Relaxed crystal structures

Hf6C5Cl (C2/m), relaxed in r2SCAN:
{"group": "C2/m", "cell": {"a": 5.844, "b": 10.084, "c": 5.808, "beta": 109.93}, "sites": [["Hf", "4i", 0.2263, 0, 0.7741], ["Hf", "8j", 0.2271, 0.1845, 0.238], ["C", "2a", 0, 0, 0], ["C", "4g", 0, 0.3383, 0], ["C", "4h", 0, 0.1677, 0.5], ["Cl", "2d", 0, 0.5, 0.5]]}

Hf6C5S (C2/m), relaxed in r2SCAN:
{"group": "C2/m", "cell": {"a": 5.818, "b": 10.049, "c": 5.796, "beta": 109.71}, "sites": [["Hf", "4i", 0.2335, 0, 0.7663], ["Hf", "8j", 0.2341, 0.1785, 0.2412], ["C", "2a", 0, 0, 0], ["C", "4g", 0, 0.3356, 0], ["C", "4h", 0, 0.1674, 0.5], ["S", "2d", 0, 0.5, 0.5]]}
